Relaxed structures: In0.5Al0.1875Ga0.3125As/In0.875Al0.125P on InP(001)

Each layer is strained to the substrate's lattice, and an alloy is one quasirandom cell.

A superlattice of the two layers (Al7As24Ga6In35P24), relaxed in r2SCAN:
96
Lattice="8.3226 0 0 0 8.3226 0 0 0 34.8561" pbc="T T T"
Ga 4.174 4.176 0.718
In 8.306 4.172 0.746
In 8.302 8.312 0.696
In 4.175 8.315 0.756
As 2.192 4.163 2.146
As 6.125 4.25 2.217
As 2.061 0.008 2.255
As 6.255 8.234 2.329
In 6.208 2.117 3.745
Al 6.208 6.207 3.708
In 2.121 2.122 3.759
In 2.116 6.209 3.753
As 8.206 6.131 5.132
As 4.281 6.243 5.243
As 8.322 2.187 5.262
As 4.169 2.076 5.37
Ga 4.195 4.193 6.649
Ga 8.284 4.197 6.637
In 8.286 8.285 6.644
Ga 4.201 8.287 6.662
As 2.076 4.272 7.944
As 2.187 8.216 8.048
As 6.242 4.171 8.055
As 6.137 0.002 8.161
In 2.111 2.116 9.448
Al 2.113 6.211 9.44
Ga 6.208 2.12 9.456
Al 6.215 6.217 9.451
As 0.002 6.254 10.721
As 8.213 2.068 10.847
As 4.166 6.128 10.825
As 4.269 2.188 10.95
In 8.283 4.202 12.335
In 4.2 8.281 12.336
Ga 4.206 4.202 12.353
In 8.273 8.278 12.382
As 2.179 4.168 13.724
As 6.147 4.286 13.862
As 2.098 8.321 13.855
As 6.21 8.203 13.994
In 2.132 2.128 15.345
In 6.196 2.123 15.354
In 2.126 6.2 15.359
Al 6.196 6.202 15.403
As 0.007 2.099 16.833
As 8.235 6.211 16.762
As 4.249 6.126 16.908
As 4.16 2.19 16.979
In 8.313 8.301 18.335
Al 4.171 4.172 18.412
In 8.314 4.173 18.384
In 4.169 8.305 18.375
P 2.178 4.167 19.741
P 6.253 0 19.817
P 6.145 4.158 19.755
P 2.069 8.316 19.805
In 2.094 6.228 21.245
In 6.229 6.227 21.242
In 2.095 2.093 21.258
In 6.23 2.093 21.251
P 4.175 2.077 22.74
P 8.31 2.086 22.717
P 4.164 6.244 22.707
P 8.32 6.232 22.684
In 4.185 4.179 24.175
In 8.299 4.177 24.169
In 4.183 8.304 24.182
In 8.299 8.302 24.177
P 2.078 4.161 25.582
P 2.087 8.322 25.607
P 6.245 4.265 25.676
P 6.231 8.217 25.7
In 2.099 2.093 27.042
In 6.227 2.092 27.04
In 2.096 6.228 27.044
Al 6.229 6.227 27.043
P 4.265 6.143 28.434
P 8.22 6.252 28.366
P 0.001 2.066 28.458
P 4.164 2.178 28.525
Al 4.18 4.179 29.825
In 8.307 4.182 29.843
In 4.179 8.301 29.841
In 8.304 8.298 29.891
P 2.192 4.178 31.163
P 6.131 4.163 31.193
P 6.217 0 31.338
P 2.104 8.314 31.305
In 2.127 2.129 32.708
In 6.2 2.128 32.72
In 2.125 6.2 32.713
In 6.198 6.197 32.719
P 8.318 2.105 34.123
P 0 6.218 34.107
P 4.16 6.146 34.239
P 4.171 2.183 34.254
